Relaxed structures: Pnma Ni3B(010) on Cmcm SnSe(010)

4 cells of Ni3B(010) on 5 of SnSe(010), with [001] along [100]; the film is strained by +2.9% and −1.7% in the plane and −0.6% along its normal. The learned potential PET-MAD placed the film on the substrate, for up to three pairs of terminations. DFT then relaxed up to 6 Å on each side of the interface, with the rest of the substrate held and the rest of the film rigid, and the same atoms of each slab alone.

The strained slab of Pnma Ni3B(010) alone (32 B and 96 Ni atoms), relaxed in r2SCAN+rVV10:
128
Lattice="0 4.2553 0 -21.142 0 0 0 0 25.6" pbc="T T F"
Ni -16.85 0.785 7.041
Ni -11.564 0.784 7.042
Ni -6.278 0.785 7.041
Ni -0.993 0.785 7.041
Ni -19.492 1.856 7.042
Ni -14.207 1.855 7.041
Ni -8.921 1.855 7.041
Ni -3.636 1.855 7.041
B -20.301 0.072 7.147
B -15.016 0.073 7.146
B -9.73 0.072 7.147
B -4.444 0.072 7.147
B -17.658 2.569 7.147
B -12.372 2.568 7.146
B -7.087 2.567 7.146
B -1.802 2.568 7.146
Ni -16.038 2.982 8.094
Ni -10.753 2.981 8.095
Ni -5.468 2.982 8.095
Ni -0.182 2.982 8.095
Ni -18.681 3.914 8.095
Ni -13.396 3.913 8.094
Ni -8.11 3.913 8.094
Ni -2.824 3.914 8.094
Ni -20.59 0.868 9.043
Ni -15.304 0.868 9.043
Ni -10.018 0.867 9.044
Ni -4.733 0.868 9.043
Ni -17.947 1.773 9.044
Ni -12.662 1.773 9.043
Ni -7.376 1.772 9.043
Ni -2.091 1.773 9.043
Ni -19.801 2.929 10.214
Ni -14.516 2.929 10.214
Ni -9.23 2.929 10.214
Ni -3.945 2.929 10.214
Ni -17.16 3.968 10.215
Ni -11.874 3.967 10.215
Ni -6.589 3.967 10.215
Ni -1.303 3.967 10.215
B -19.023 0.531 10.255
B -13.737 0.531 10.255
B -8.451 0.53 10.255
B -3.166 0.531 10.255
B -16.379 2.112 10.254
B -11.094 2.111 10.253
B -5.808 2.111 10.253
B -0.523 2.112 10.253
Ni -20.596 0.895 11.468
Ni -15.311 0.895 11.468
Ni -10.026 0.895 11.469
Ni -4.74 0.895 11.468
Ni -17.952 1.747 11.469
Ni -12.666 1.747 11.469
Ni -7.381 1.747 11.469
Ni -2.095 1.747 11.469
Ni -16.069 3.022 12.258
Ni -10.783 3.022 12.258
Ni -5.498 3.022 12.258
Ni -0.212 3.022 12.258
Ni -18.715 3.875 12.259
Ni -13.43 3.875 12.259
Ni -8.145 3.875 12.259
Ni -2.859 3.875 12.259
Ni -16.863 0.795 13.481
Ni -11.577 0.795 13.481
Ni -6.292 0.795 13.481
Ni -1.006 0.795 13.481
Ni -19.499 1.836 13.481
Ni -14.213 1.836 13.481
Ni -8.928 1.836 13.481
Ni -3.643 1.836 13.481
B -17.635 2.66 13.481
B -12.35 2.66 13.481
B -7.064 2.66 13.481
B -1.779 2.66 13.481
B -20.286 4.239 13.481
B -15.001 4.239 13.481
B -9.716 4.239 13.481
B -4.43 4.239 13.481
Ni -16.065 3.011 14.695
Ni -10.78 3.011 14.695
Ni -5.494 3.011 14.695
Ni -0.209 3.011 14.695
Ni -18.71 3.879 14.695
Ni -13.425 3.879 14.695
Ni -8.139 3.879 14.695
Ni -2.854 3.879 14.695
Ni -20.605 0.881 15.488
Ni -15.32 0.881 15.488
Ni -10.034 0.881 15.488
Ni -4.748 0.881 15.488
Ni -17.961 1.753 15.488
Ni -12.675 1.753 15.488
Ni -7.39 1.753 15.488
Ni -2.104 1.753 15.488
B -19.044 0.54 16.729
B -13.759 0.54 16.729
B -8.473 0.54 16.729
B -3.188 0.54 16.729
B -16.4 2.099 16.727
B -11.114 2.099 16.727
B -5.829 2.099 16.727
B -0.543 2.099 16.727
Ni -19.806 2.902 16.682
Ni -14.52 2.902 16.682
Ni -9.235 2.902 16.682
Ni -3.949 2.902 16.682
Ni -17.167 3.988 16.682
Ni -11.881 3.988 16.682
Ni -6.596 3.988 16.682
Ni -1.31 3.988 16.682
Ni -20.594 0.932 17.967
Ni -15.309 0.932 17.967
Ni -10.024 0.932 17.967
Ni -4.738 0.932 17.967
Ni -17.951 1.71 17.966
Ni -12.665 1.71 17.966
Ni -7.38 1.71 17.966
Ni -2.094 1.71 17.966
Ni -16.079 3.073 18.551
Ni -10.793 3.073 18.551
Ni -5.508 3.073 18.551
Ni -0.222 3.073 18.551
Ni -18.723 3.824 18.553
Ni -13.438 3.824 18.553
Ni -8.152 3.824 18.553
Ni -2.867 3.824 18.553
